Relaxed point defects in Te2S (C2)

Each is one defect in a periodic cell, named by the atoms that it adds and removes. Nearby atoms may have rearranged, and its site needn't be the most stable one. Unless it was free, the lattice is the bulk crystal's, which may come from another functional.

One interstitial H atom (HS16Te32, charge +1), relaxed in r2SCAN+rVV10:
49
Lattice="-7.3612 9.0091 0.0723 7.3612 9.0091 -0.0723 -7.1678 0 -10.7702" pbc="T T T"
S -3.462 7.592 -10.794
S -7.197 9.904 -10.751
S -7.184 14.379 -10.764
S -7.348 0.594 -10.662
S -10.897 7.612 -10.73
S -10.751 12.189 -10.708
Te -6.194 3.85 -9.069
Te -2.502 6.05 -9.059
Te -9.867 6.08 -9.056
Te -6.202 8.361 -9.057
Te -2.606 10.654 -9.092
Te -6.207 12.84 -9.053
Te -9.844 10.583 -8.984
Te -6.12 17.078 -8.857
Te -0.866 12.854 -7.184
Te -4.505 1.633 -7.101
Te -4.545 6.127 -7.117
Te -0.876 8.266 -7.121
Te -8.226 8.352 -7.095
Te -4.582 10.605 -7.109
Te -8.215 12.871 -7.066
Te -4.536 15.054 -7.124
S -3.57 3.151 -5.373
S -7.298 5.362 -5.358
S 0.09 5.394 -5.406
S -3.583 7.646 -5.375
S 0.035 9.841 -5.393
S -3.546 12.097 -5.386
S -3.615 16.607 -5.378
S -7.282 9.853 -5.344
Te -2.635 1.565 -3.687
Te -2.606 6.101 -3.672
Te -6.31 8.286 -3.66
Te 1.057 8.334 -3.68
Te -2.506 10.546 -3.707
Te 1.087 12.844 -3.74
Te -2.631 15.042 -3.692
Te -6.269 12.867 -3.64
Te -1.09 17.079 -1.945
Te 2.706 10.602 -1.8
Te -0.92 12.853 -1.757
Te -0.928 3.843 -1.745
Te -4.643 6.086 -1.73
Te 2.704 6.097 -1.741
Te -0.967 8.37 -1.719
Te -4.492 10.753 -1.723
H -6.344 9.838 -0.429
S -0.021 5.386 0
S 3.626 12.153 -0.043

One interstitial H atom (HS16Te32, charge -1), loosely relaxed in r2SCAN+rVV10:
49
Lattice="-7.3612 9.0091 0.0723 7.3612 9.0091 -0.0723 -7.1678 0 -10.7702" pbc="T T T"
S -7.555 1.03 -10.759
S -3.56 7.656 -10.752
S -7.17 9.864 -10.759
S -7.212 5.362 -10.749
S -10.514 7.441 -10.68
H -12.309 9.302 -10.682
S -10.788 12.143 -10.723
S -3.436 12.069 -10.733
S -7.143 14.361 -10.724
Te -13.325 8.662 -9.407
Te -6.182 3.8 -9.057
Te -2.548 6.141 -9.029
Te -6.204 8.347 -9.02
Te -9.803 10.606 -9.021
Te -6.104 12.804 -9.026
Te -9.727 5.874 -8.933
Te -2.435 10.339 -8.874
Te -4.541 1.608 -7.181
Te -0.935 8.286 -7.179
Te -4.477 15.098 -7.154
Te -4.637 6.123 -7.071
Te -8.242 8.323 -7.059
Te -0.797 12.733 -7.104
Te -8.18 12.903 -7.088
Te -4.566 10.676 -7.044
S 0.113 9.847 -5.462
S -3.61 3.129 -5.401
S 0.049 5.47 -5.429
S -3.541 12.202 -5.352
S -3.545 16.58 -5.383
S -7.326 5.326 -5.31
S -3.84 7.633 -5.304
S -7.37 9.831 -5.285
Te 1.09 8.364 -3.762
Te -2.644 1.598 -3.684
Te -2.655 6.121 -3.676
Te -2.531 10.626 -3.712
Te -6.294 12.942 -3.66
Te 1.134 12.847 -3.648
Te -2.6 15.063 -3.628
Te -6.39 8.333 -3.539
Te -0.988 3.91 -1.787
Te -0.914 8.347 -1.778
Te 2.707 6.127 -1.747
Te -4.564 10.667 -1.731
Te 2.739 10.689 -1.718
Te -0.902 12.876 -1.69
Te -1.133 17.39 -1.721
Te -4.572 6.109 -1.616
